Relaxed structures from a DFT study of Ta(NtBu)(NEt2)3 adsorbed on bare InP(110)

They can include metastable forms and reference structures, such as a clean host or a free molecule. Learned potentials proposed many of the starting structures, and made any amorphous part.

A slab (16 C, 39 H, 40 In, 4 N, 40 P and 1 Ta atoms), relaxed in r2SCAN+rVV10 with the first 32 atoms held:
140
Lattice="14.4172 0 0 -4.8057 13.5927 0 0 0 33" pbc="T T F"
P 2.554 0.742 5
P 9.763 0.742 5
P 4.957 4.141 5
P 12.166 4.141 5
P 0.152 7.539 5
P 7.36 7.539 5
P 2.554 10.937 5
P 9.763 10.937 5
In 2.741 3.159 5.65
In 9.95 3.159 5.65
In -2.065 6.557 5.65
In 5.144 6.557 5.65
In 0.338 9.956 5.65
In 7.547 9.956 5.65
In -4.468 13.354 5.65
In 2.741 13.354 5.65
In 3.592 0.009 7.231
In 10.8 0.009 7.231
In 5.995 3.407 7.231
In 13.203 3.407 7.231
In 1.189 6.805 7.231
In 8.397 6.805 7.231
In 3.592 10.204 7.231
In 10.8 10.204 7.231
P 6.001 0.854 7.311
P 13.209 0.854 7.311
P 1.195 4.252 7.311
P 8.403 4.252 7.311
P 3.598 7.651 7.311
P 10.806 7.651 7.311
P -1.208 11.049 7.311
P 6.001 11.049 7.311
P 12.002 4.233 9.349
In 7.208 0.003 9.396
P 2.438 0.825 9.39
P 9.626 0.845 9.375
In 2.45 3.39 9.366
P 4.874 4.222 9.404
In 4.832 6.783 9.376
In 12.006 6.793 9.396
P 0.015 7.63 9.383
P 7.256 7.611 9.407
In 0 10.193 9.39
In 7.22 10.178 9.387
P 2.422 11.031 9.385
P 9.648 11.006 9.393
In -4.789 13.569 9.375
In 9.573 3.409 9.453
P 13.206 0.838 11.427
In 13.191 3.385 11.442
P 1.17 4.257 11.386
P 3.586 7.662 11.429
P 5.991 11.078 11.438
In 10.781 0.053 11.53
P 5.991 0.86 11.481
In 1.19 6.803 11.522
P 10.802 7.627 11.498
In 3.597 10.21 11.526
P -1.219 11.049 11.475
In 3.585 0.011 11.555
In 6.035 3.417 11.579
P 8.471 4.206 11.631
In 8.391 6.755 11.574
In 10.794 10.18 11.556
In 2.644 3.151 13.069
In -2.01 6.529 13.105
In 5.092 6.566 13.104
In 0.35 9.954 13.108
In 7.512 9.975 13.098
In -4.514 13.35 13.126
In 2.75 13.36 13.124
In 9.967 3.226 13.54
P 12.331 4.108 13.693
P 4.835 4.152 13.738
P 9.774 0.702 13.766
P 2.51 0.751 13.774
P 0.184 7.543 13.77
P 7.296 7.568 13.771
P 2.561 10.934 13.761
P 9.733 10.926 13.771
H 7.583 4.763 14.531
H 12.812 1.293 14.8
H 10.04 5.844 14.863
H 6.363 1.298 15.04
H 7.367 3.183 15.231
C 7.764 4.18 15.442
H 7.355 13.391 15.491
C 12.88 0.604 15.647
H 13.888 0.174 15.705
N 9.23 4.048 15.659
H 1.397 13.25 15.736
C 9.84 5.393 15.847
C 6.102 0.726 15.939
H 5.045 0.92 16.13
H -0.851 3.168 16.246
H 11.838 4.678 16.307
H 9.104 6.048 16.318
H 3.288 12.515 16.379
H 5.936 4.547 16.518
H 4.954 13.025 16.504
C 6.988 4.825 16.589
H 7.043 5.914 16.55
C 11.102 5.387 16.687
H 11.558 6.381 16.676
N 11.259 1.891 16.935
N 8.399 0.927 16.961
C 12.598 1.361 16.953
C 3.98 13.109 16.988
C 6.961 1.16 17.122
H 0.219 2.071 17.134
C -0.79 2.488 17.098
Ta 9.603 2.491 17.096
H 6.789 2.233 17.278
H 7.37 4.51 17.564
H 10.874 5.138 17.726
H 6.597 0.666 18.034
H -0.958 3.057 18.015
H 7.181 13.176 18.034
C 12.719 0.387 18.132
H 8.913 13.538 18.165
H 4.34 11.493 18.375
C 4.044 12.544 18.401
H 3.078 12.602 18.907
H 7.462 2.984 19.034
N 9.543 3.151 18.971
H 4.774 13.097 18.996
H 12.538 0.908 19.074
H 11.597 3.301 19.159
C 8.285 3.209 19.717
H 8.092 5.368 19.651
C 10.723 3.394 19.803
H 10.715 4.43 20.167
C 8.019 4.556 20.378
H 8.258 2.414 20.474
H 10.799 1.405 20.652
H 7.017 4.571 20.811
C 10.861 2.442 20.986
H 8.729 4.759 21.181
H 11.83 2.59 21.468
H 10.092 2.603 21.742

A slab (16 C, 39 H, 40 In, 4 N, 40 P and 1 Ta atoms), relaxed in r2SCAN+rVV10 with the first 32 atoms held:
140
Lattice="14.4172 0 0 -4.8057 13.5927 0 0 0 33" pbc="T T F"
P 2.554 0.742 5
P 9.763 0.742 5
P 4.957 4.141 5
P 12.166 4.141 5
P 0.152 7.539 5
P 7.36 7.539 5
P 2.554 10.937 5
P 9.763 10.937 5
In 2.741 3.159 5.65
In 9.95 3.159 5.65
In -2.065 6.557 5.65
In 5.144 6.557 5.65
In 0.338 9.956 5.65
In 7.547 9.956 5.65
In -4.468 13.354 5.65
In 2.741 13.354 5.65
In 3.592 0.009 7.231
In 10.8 0.009 7.231
In 5.995 3.407 7.231
In 13.203 3.407 7.231
In 1.189 6.805 7.231
In 8.397 6.805 7.231
In 3.592 10.204 7.231
In 10.8 10.204 7.231
P 6.001 0.854 7.311
P 13.209 0.854 7.311
P 1.195 4.252 7.311
P 8.403 4.252 7.311
P 3.598 7.651 7.311
P 10.806 7.651 7.311
P -1.208 11.049 7.311
P 6.001 11.049 7.311
In 7.232 0.006 9.376
P 2.416 0.83 9.372
P 9.648 0.847 9.402
In 2.44 3.394 9.373
P 4.865 4.225 9.402
P 12.021 4.226 9.373
In 4.826 6.785 9.377
In 12.002 6.787 9.4
P 0.012 7.625 9.382
P 7.25 7.615 9.398
In 0.006 10.186 9.383
In 7.226 10.175 9.379
P 2.426 11.034 9.379
P 9.649 11.007 9.394
In 9.611 13.569 9.381
In 9.585 3.418 9.453
P 5.96 0.897 11.41
P 1.183 4.247 11.415
P 3.573 7.657 11.427
P 5.999 11.048 11.437
In 3.577 0.013 11.515
P 13.222 0.837 11.46
In 13.194 3.39 11.497
In 1.179 6.794 11.522
P 10.803 7.625 11.505
In 3.598 10.201 11.513
P -1.213 11.051 11.458
In 6.014 13.589 11.54
In 6.031 3.452 11.585
P 8.455 4.253 11.599
In 8.375 6.799 11.58
In 10.804 10.177 11.554
In 2.634 13.336 13.043
In 2.699 3.163 13.087
In -2.027 6.524 13.132
In 5.089 6.586 13.112
In 0.331 9.938 13.096
In 7.519 10.008 13.145
In -4.448 13.348 13.131
In 9.93 3.282 13.483
P 9.633 0.776 13.653
P 12.308 4.109 13.749
P 2.543 10.933 13.738
P 2.577 0.748 13.755
P 4.882 4.175 13.771
P 0.178 7.536 13.772
P 7.28 7.595 13.775
P 9.772 10.927 13.773
H 13.102 0.654 14.658
H 9.745 5.847 14.729
H 6.771 11.855 14.796
H 7.577 4.287 14.961
H 7.438 2.553 15.079
H 5.099 12.13 15.213
C 7.837 3.432 15.599
C 13.38 0.835 15.708
H 6.224 0.932 15.722
N 9.315 3.274 15.664
C 6.092 12.052 15.66
H 0.051 0.823 15.829
C 9.585 5.79 15.812
H 3.299 12.88 15.788
H 13.031 1.849 15.919
H 0.807 12.868 15.87
H 8.547 6.069 15.986
H 5.818 9.949 16.082
H 11.018 4.275 16.326
H 10.214 6.553 16.277
N 6.458 13.307 16.283
C 6.187 0.055 16.376
C 9.936 4.422 16.367
H 8.356 12.417 16.425
Ta 9.979 1.26 16.556
C 6.113 10.861 16.609
C 7.882 13.393 16.585
C 2.779 13.141 16.716
H 6.048 3.613 16.758
C 7.126 3.608 16.932
H 7.104 10.696 17.036
H 5.632 0.347 17.269
H 2.709 12.197 17.269
H 9.656 4.382 17.421
H 7.388 4.555 17.406
H 5.412 11.028 17.429
N 8.405 0.506 17.462
H 12.842 0.061 17.637
H 7.362 2.796 17.62
H 12.892 3.704 17.778
N 10.831 2.002 17.921
H 13.568 2.131 18.228
C 12.975 2.974 18.585
C 8.085 0.555 18.887
H 6.999 0.645 19.016
C 11.585 2.513 19.04
H 10.886 4.58 19.054
H 8.531 1.461 19.297
H 3.314 12.01 19.324
H -0.909 3.439 19.418
H 4.869 12.831 19.513
H 12.17 0.505 19.642
C 10.855 3.697 19.692
C 3.792 12.933 19.654
H 9.811 3.446 19.889
C 11.726 1.397 20.086
H 10.749 1.128 20.489
H 11.334 3.95 20.641
H 3.588 13.046 20.721
H 12.36 1.73 20.911

A slab (16 C, 39 H, 40 In, 4 N, 40 P and 1 Ta atoms), relaxed in r2SCAN+rVV10 with the first 32 atoms held:
140
Lattice="14.4172 0 0 -4.8057 13.5927 0 0 0 33" pbc="T T F"
P 2.554 0.742 5
P 9.763 0.742 5
P 4.957 4.141 5
P 12.166 4.141 5
P 0.152 7.539 5
P 7.36 7.539 5
P 2.554 10.937 5
P 9.763 10.937 5
In 2.741 3.159 5.65
In 9.95 3.159 5.65
In -2.065 6.557 5.65
In 5.144 6.557 5.65
In 0.338 9.956 5.65
In 7.547 9.956 5.65
In -4.468 13.354 5.65
In 2.741 13.354 5.65
In 3.592 0.009 7.231
In 10.8 0.009 7.231
In 5.995 3.407 7.231
In 13.203 3.407 7.231
In 1.189 6.805 7.231
In 8.397 6.805 7.231
In 3.592 10.204 7.231
In 10.8 10.204 7.231
P 6.001 0.854 7.311
P 13.209 0.854 7.311
P 1.195 4.252 7.311
P 8.403 4.252 7.311
P 3.598 7.651 7.311
P 10.806 7.651 7.311
P -1.208 11.049 7.311
P 6.001 11.049 7.311
In 7.21 0.01 9.397
P 2.444 0.827 9.389
P 9.625 0.861 9.363
In 2.44 3.393 9.374
P 4.865 4.22 9.404
P 12.02 4.232 9.371
In 4.824 6.782 9.377
In 12 6.794 9.4
P 0.008 7.629 9.382
P 7.247 7.613 9.394
In -0.002 10.193 9.392
In 7.224 10.175 9.377
P 2.419 11.036 9.382
P 9.65 11.007 9.394
In -4.781 13.57 9.373
In 9.583 3.424 9.453
P 13.217 0.831 11.433
P 1.191 4.252 11.422
P 3.565 7.665 11.419
P 5.98 11.088 11.405
In 3.603 0.013 11.546
In 10.789 0.052 11.498
P 6.008 0.865 11.492
In 13.211 3.371 11.473
In 1.175 6.8 11.521
P 10.79 7.638 11.501
In 3.59 10.212 11.523
P -1.215 11.049 11.481
In 6.027 3.426 11.581
P 8.445 4.237 11.607
In 8.367 6.789 11.572
In 10.794 10.191 11.564
In 2.708 3.164 13.096
In -2.023 6.541 13.109
In 5.07 6.579 13.098
In 0.353 9.958 13.12
In 7.494 10.025 13.085
In 2.777 13.336 13.113
In -4.479 13.352 13.113
In 9.876 3.229 13.511
P 9.804 0.695 13.728
P 12.252 4.116 13.676
P 7.248 7.625 13.74
P 2.54 0.753 13.768
P 4.898 4.173 13.778
P 0.175 7.541 13.776
P 2.57 10.925 13.772
P 9.724 10.943 13.785
H 9.098 5.918 14.541
H 7.542 2.026 15.003
H 12.226 0.371 15.301
H 12.766 2.025 15.309
H 7.359 4.437 15.322
H 10.698 5.743 15.268
C 9.63 5.584 15.442
N 9.426 4.112 15.613
H 0.284 0.688 15.908
C 12.587 1.167 15.97
C 7.602 2.425 16.018
C 8.012 3.88 16.009
H -0.369 5.319 16.119
H -0.657 3.607 16.154
H 9.498 7.49 16.398
H 6.611 2.328 16.465
H 5.074 12.949 16.477
C 13.891 0.752 16.641
H 8.303 1.808 16.587
C 9.181 6.464 16.598
H 6.705 12.287 16.576
H 8.096 6.481 16.698
C -0.63 4.491 16.794
H -2.424 7.339 16.777
N 11.527 1.528 16.915
Ta 10.957 3.42 17.014
H 7.859 4.297 17.008
H 9.006 13.369 17.122
H -0.725 7.224 17.241
C 5.906 12.755 17.156
H -0.228 1.485 17.394
H 1.388 3.993 17.355
N 12.447 4.697 17.352
H 9.614 6.146 17.548
C -1.748 7.167 17.619
C 11.17 0.445 17.838
C 0.465 4.317 17.84
H 5.584 12.036 17.911
C -2.041 5.826 18.281
H -1.884 7.979 18.335
H 0.682 5.245 18.369
H 12.025 0.225 18.492
H 10.376 0.822 18.478
N 10.009 3.45 18.502
H 0.182 3.562 18.578
H 11.376 5.842 18.713
H 7.447 2.742 18.97
H -1.347 5.672 19.119
H 8.073 5.177 19.262
H 8.526 1.466 19.549
C 8.164 2.477 19.748
C 9.327 3.477 19.768
C 8.776 4.881 20.043
H 9.583 5.614 20.078
H 10.718 2.088 20.683
H 7.646 2.474 20.71
C 10.327 3.091 20.865
H 11.165 3.789 20.872
H 8.253 4.902 21.002
H 9.847 3.107 21.846

A slab (16 C, 39 H, 40 In, 4 N, 40 P and 1 Ta atoms), relaxed in r2SCAN+rVV10 with the first 32 atoms held:
140
Lattice="14.4172 0 0 -4.8057 13.5927 0 0 0 33" pbc="T T F"
P 2.554 0.742 5
P 9.763 0.742 5
P 4.957 4.141 5
P 12.166 4.141 5
P 0.152 7.539 5
P 7.36 7.539 5
P 2.554 10.937 5
P 9.763 10.937 5
In 2.741 3.159 5.65
In 9.95 3.159 5.65
In -2.065 6.557 5.65
In 5.144 6.557 5.65
In 0.338 9.956 5.65
In 7.547 9.956 5.65
In -4.468 13.354 5.65
In 2.741 13.354 5.65
In 3.592 0.009 7.231
In 10.8 0.009 7.231
In 5.995 3.407 7.231
In 13.203 3.407 7.231
In 1.189 6.805 7.231
In 8.397 6.805 7.231
In 3.592 10.204 7.231
In 10.8 10.204 7.231
P 6.001 0.854 7.311
P 13.209 0.854 7.311
P 1.195 4.252 7.311
P 8.403 4.252 7.311
P 3.598 7.651 7.311
P 10.806 7.651 7.311
P -1.208 11.049 7.311
P 6.001 11.049 7.311
P 11.997 4.247 9.348
In 7.183 0.027 9.443
P 2.446 0.822 9.398
P 9.611 0.853 9.378
In 2.443 3.385 9.368
P 4.877 4.191 9.414
In -2.406 6.808 9.391
In 4.836 6.75 9.36
P 0.015 7.644 9.379
P 7.254 7.598 9.399
In -0.002 10.208 9.394
In 7.243 10.162 9.362
P 9.654 11.025 9.388
P 2.413 11.056 9.357
In -4.789 13.588 9.383
In 9.57 3.419 9.462
P 13.183 0.869 11.434
P 1.153 4.266 11.382
P 3.583 7.662 11.376
P 6.009 11.037 11.401
In 13.162 3.421 11.46
In 1.189 6.804 11.51
P 10.784 7.673 11.469
In 3.604 10.204 11.453
P -1.202 11.071 11.491
In 5.989 13.573 11.473
In 3.615 0.042 11.568
P 6.04 0.833 11.592
In 6.032 3.402 11.607
P 8.46 4.218 11.641
In 8.39 6.768 11.575
In -3.61 10.225 11.554
In 2.669 3.224 13.066
In -2.05 6.586 13.081
In 5.111 6.655 13.072
In 0.366 9.909 13.081
In 7.53 10.008 13.107
In -4.504 13.388 13.1
In 2.644 13.277 13.414
In 9.965 3.182 13.512
P 9.762 0.698 13.674
P 12.28 4.182 13.707
P 4.847 4.26 13.731
P 2.616 10.778 13.699
P 2.49 0.821 13.759
P 0.167 7.516 13.761
P 7.325 7.6 13.767
P 9.749 10.979 13.772
H 5.152 1.142 14.638
H 5.87 11.706 14.604
H 7.823 4.54 14.744
H 0.108 12.235 14.711
H 6.459 2.26 14.886
C 5.908 1.445 15.375
H 4.816 10.628 15.524
C 5.777 11.145 15.541
N 6.859 0.325 15.591
H 6.574 10.396 15.624
C 7.836 4.588 15.839
C 0.095 12.331 15.801
H 7.375 13.338 15.759
H 11.517 1.897 15.981
N 9.696 2.945 16.006
H 9.926 5.026 16.03
H -0.713 13.022 16.038
H 11.69 3.631 16.084
H 7.527 5.599 16.104
H 7.067 3.901 16.197
H -0.155 11.356 16.226
Ta 8.729 1 16.342
H 4.553 2.81 16.288
H 2.166 11.96 16.281
C 1.449 12.783 16.331
C 9.205 4.279 16.399
C 11.102 2.789 16.463
C 5.188 1.978 16.599
N 4.825 13.094 16.625
C 5.878 12.113 16.726
C 7.25 12.795 16.7
H 8.05 12.055 16.776
H 4.55 1.224 17.059
H 5.876 2.343 17.355
H 1.35 13.058 17.388
H 9.193 4.394 17.488
H 7.345 13.501 17.528
C 11.309 2.701 17.971
C 5.716 11.316 18.026
H 7.554 3.266 18.061
H 6.484 10.541 18.085
H 4.737 10.835 18.059
N 8.177 1.283 18.249
H 12.372 2.551 18.175
H 10.757 1.87 18.41
H 11.007 3.619 18.477
H 3.618 12.868 18.717
C 7.807 2.566 18.857
H 5.819 11.967 18.895
C 8.241 0.206 19.247
H 5.778 2.013 19.447
H 8.684 2.995 19.362
H 7.26 0.105 19.726
H 10.303 0.424 19.891
C 6.65 2.527 19.854
H 6.356 3.55 20.095
C 9.302 0.399 20.325
H 6.926 2.035 20.786
H 9.157 1.32 20.891
H 4.457 13.159 21.03

A slab (16 C, 39 H, 40 In, 4 N, 40 P and 1 Ta atoms), relaxed in r2SCAN+rVV10 with the first 32 atoms held:
140
Lattice="14.4172 0 0 -4.8057 13.5927 0 0 0 33" pbc="T T F"
P 2.554 0.742 5
P 9.763 0.742 5
P 4.957 4.141 5
P 12.166 4.141 5
P 0.152 7.539 5
P 7.36 7.539 5
P 2.554 10.937 5
P 9.763 10.937 5
In 2.741 3.159 5.65
In 9.95 3.159 5.65
In -2.065 6.557 5.65
In 5.144 6.557 5.65
In 0.338 9.956 5.65
In 7.547 9.956 5.65
In -4.468 13.354 5.65
In 2.741 13.354 5.65
In 3.592 0.009 7.231
In 10.8 0.009 7.231
In 5.995 3.407 7.231
In 13.203 3.407 7.231
In 1.189 6.805 7.231
In 8.397 6.805 7.231
In 3.592 10.204 7.231
In 10.8 10.204 7.231
P 6.001 0.854 7.311
P 13.209 0.854 7.311
P 1.195 4.252 7.311
P 8.403 4.252 7.311
P 3.598 7.651 7.311
P 10.806 7.651 7.311
P -1.208 11.049 7.311
P 6.001 11.049 7.311
In 0.016 -0.001 9.39
In 7.218 0 9.392
P 2.44 0.829 9.391
P 9.643 0.831 9.38
In 2.411 3.391 9.39
In 9.617 3.394 9.394
P 4.835 4.223 9.391
P 12.043 4.228 9.388
In -2.397 6.792 9.389
In 4.815 6.785 9.386
P 0.029 7.626 9.391
P 7.239 7.619 9.392
In 0.005 10.191 9.39
In 7.218 10.182 9.388
P 2.43 11.027 9.383
P 9.637 11.028 9.385
In 10.822 0.005 11.52
P 6.007 0.854 11.473
P 13.226 0.855 11.466
In 5.994 3.407 11.549
In 13.201 3.407 11.543
P 1.196 4.251 11.471
P 8.399 4.252 11.476
In 1.189 6.803 11.546
P 3.597 7.649 11.461
P 10.795 7.666 11.458
In 3.594 10.201 11.53
In 10.783 10.218 11.548
P 6.004 11.043 11.463
P -1.223 11.056 11.462
In 3.597 0.016 11.553
In 8.393 6.804 11.554
In 9.927 3.145 13.149
In 2.742 3.161 13.133
In -2.076 6.574 13.11
In 5.145 6.572 13.125
In 0.321 9.952 13.109
In 7.541 9.969 13.144
In 2.749 13.352 13.137
In -4.491 13.375 13.18
P 9.791 0.713 13.73
P 2.538 10.924 13.746
P 2.563 0.746 13.784
P 4.954 4.159 13.783
P 12.147 4.163 13.751
P 0.141 7.541 13.774
P 7.358 7.546 13.79
P 9.761 10.941 13.789
H 6.645 1.765 14.819
H 12.515 1.419 14.957
H 8.279 3.343 15.219
H -0.248 0.997 15.479
H 6.904 0.161 15.61
H 5.468 12.24 15.619
H 8.045 13.374 15.564
C 13.099 0.841 15.676
C 6.451 1.156 15.707
H 5.367 1.032 15.781
H 9.907 3.206 15.937
H 4.429 10.891 16.019
C 8.84 3.279 16.178
H 8.884 5.436 16.333
H 6.806 10.224 16.262
C 5.142 11.606 16.45
H 12.524 3.385 16.581
H 2.284 10.901 16.722
C 7.03 1.834 16.949
N 8.468 2.073 16.89
C 8.605 4.576 16.946
H -0.237 2.974 17.048
C 6.344 10.864 17.022
C 12.789 1.3 17.114
H 6.493 2.777 17.122
H 7.556 4.698 17.22
C 13.125 2.787 17.267
N 11.398 1.097 17.389
H 7.092 11.576 17.373
N 4.455 12.446 17.432
H 1.643 12.346 17.504
C 2.185 11.414 17.68
Ta 9.704 0.768 17.82
H 6.801 1.202 17.817
H 0.288 0.638 17.899
H 9.206 4.583 17.858
H 6.066 10.22 17.859
H 8.619 13.01 17.997
C 13.641 0.482 18.093
H 12.917 3.11 18.289
H 1.579 10.788 18.34
C 3.551 11.689 18.3
H 4.023 10.737 18.579
H 13.428 0.784 19.12
H 3.421 12.233 19.242
H 7.751 3.146 19.642
H 7.535 0.677 19.728
N 9.594 1.091 19.771
H 11.526 1.724 20.226
C 8.267 1.184 20.372
H 6.703 12.849 20.477
C 7.805 2.619 20.597
C 10.689 1.234 20.727
H 6.82 2.644 21.068
H 8.501 3.16 21.241
H 8.25 0.622 21.316
C 6.336 13.484 21.286
H 10.379 1.895 21.547
H 5.509 12.962 21.775
H 11.942 0.018 22.019

A slab (40 In and 40 P atoms), relaxed in r2SCAN+rVV10 with the first 32 atoms held:
80
Lattice="14.4172 0 0 -4.8057 13.5927 0 0 0 26" pbc="T T F"
P 2.554 0.742 5
P 9.763 0.742 5
P 4.957 4.141 5
P 12.166 4.141 5
P 0.152 7.539 5
P 7.36 7.539 5
P 2.554 10.937 5
P 9.763 10.937 5
In 2.741 3.159 5.65
In 9.95 3.159 5.65
In -2.065 6.557 5.65
In 5.144 6.557 5.65
In 0.338 9.956 5.65
In 7.547 9.956 5.65
In -4.468 13.354 5.65
In 2.741 13.354 5.65
In 3.592 0.009 7.231
In 10.8 0.009 7.231
In 5.995 3.407 7.231
In 13.203 3.407 7.231
In 1.189 6.805 7.231
In 8.397 6.805 7.231
In 3.592 10.204 7.231
In 10.8 10.204 7.231
P 6.001 0.854 7.311
P 13.209 0.854 7.311
P 1.195 4.252 7.311
P 8.403 4.252 7.311
P 3.598 7.651 7.311
P 10.806 7.651 7.311
P -1.208 11.049 7.311
P 6.001 11.049 7.311
P 2.436 0.832 9.389
P 9.643 0.832 9.388
In 2.415 3.397 9.39
In 9.62 3.396 9.39
P 4.84 4.229 9.389
P 12.045 4.23 9.387
In -2.393 6.795 9.389
In 4.816 6.794 9.389
P 0.032 7.628 9.388
P 7.242 7.627 9.389
In 0.011 10.192 9.389
In 7.219 10.191 9.39
P 2.435 11.025 9.389
P 9.644 11.025 9.389
In -4.795 13.59 9.39
In 2.413 13.59 9.39
In 3.596 0.015 11.546
In 10.804 0.017 11.546
P 6.005 0.86 11.468
P 13.213 0.861 11.467
In 6.003 3.413 11.546
In 13.206 3.414 11.543
P 1.199 4.258 11.467
P 8.411 4.256 11.471
In 1.194 6.812 11.545
In 8.402 6.808 11.545
P 3.602 7.657 11.467
P 10.81 7.656 11.468
In 3.597 10.21 11.545
In 10.805 10.209 11.547
P -1.204 11.055 11.467
P 6.005 11.056 11.468
In 2.747 3.164 13.126
In 9.964 3.165 13.129
In -2.056 6.567 13.127
In 5.15 6.562 13.125
In 0.346 9.965 13.126
In 7.552 9.96 13.126
In -4.462 13.359 13.126
In 2.75 13.363 13.127
P 2.558 0.748 13.777
P 9.771 0.749 13.778
P 4.962 4.146 13.776
P 12.177 4.149 13.777
P 0.159 7.548 13.776
P 7.364 7.543 13.776
P 2.561 10.945 13.776
P 9.767 10.943 13.777

The free adsorbate (16 C, 39 H, 4 N and 1 Ta atoms), relaxed in r2SCAN+rVV10:
60
pbc="F F F"
Ta -0.045 0.081 -0.262
C 3.942 0.148 -0.315
C 2.957 -0.909 -0.829
C 3.105 -1.053 -2.349
C 3.253 -2.253 -0.151
N 1.612 -0.52 -0.519
H 3.781 1.1 -0.823
H 4.974 -0.165 -0.495
H 3.807 0.303 0.757
H 4.121 -1.354 -2.616
H 2.88 -0.104 -2.838
H 2.409 -1.805 -2.725
H 2.551 -3.013 -0.499
H 3.146 -2.161 0.931
H 4.269 -2.589 -0.374
C 1.18 3.098 -0.852
C 0.142 2.725 -1.894
N -0.635 1.553 -1.516
C -1.803 1.371 -2.378
C -2.988 2.255 -2
H 1.858 2.262 -0.659
H 0.703 3.366 0.092
H 1.779 3.945 -1.191
H 0.635 2.549 -2.864
H -0.53 3.581 -2.045
H -2.113 0.324 -2.339
H -1.518 1.563 -3.424
H -3.342 2.013 -0.996
H -3.817 2.111 -2.697
H -2.722 3.313 -2.013
C -3.676 -1.786 -0.9
C -2.563 -1.332 0.04
N -1.212 -1.507 -0.491
C -0.806 -2.888 -0.721
C -0.539 -3.665 0.564
H -4.65 -1.526 -0.482
H -3.66 -2.867 -1.046
H -3.581 -1.312 -1.878
H -2.676 -1.835 1.01
H -2.708 -0.261 0.248
H -1.563 -3.409 -1.32
H 0.104 -2.862 -1.322
H -1.428 -3.732 1.193
H -0.217 -4.684 0.338
H 0.251 -3.172 1.136
C 0.226 -0.557 3.774
C 0.824 0.343 2.697
N -0.115 0.693 1.638
C -1.288 1.446 2.081
C -0.963 2.735 2.829
H 0.993 -0.85 4.493
H -0.19 -1.462 3.324
H -0.571 -0.058 4.328
H 1.664 -0.167 2.224
H 1.23 1.25 3.166
H -1.874 1.706 1.192
H -1.943 0.824 2.709
H -1.879 3.296 3.022
H -0.489 2.537 3.791
H -0.29 3.364 2.243
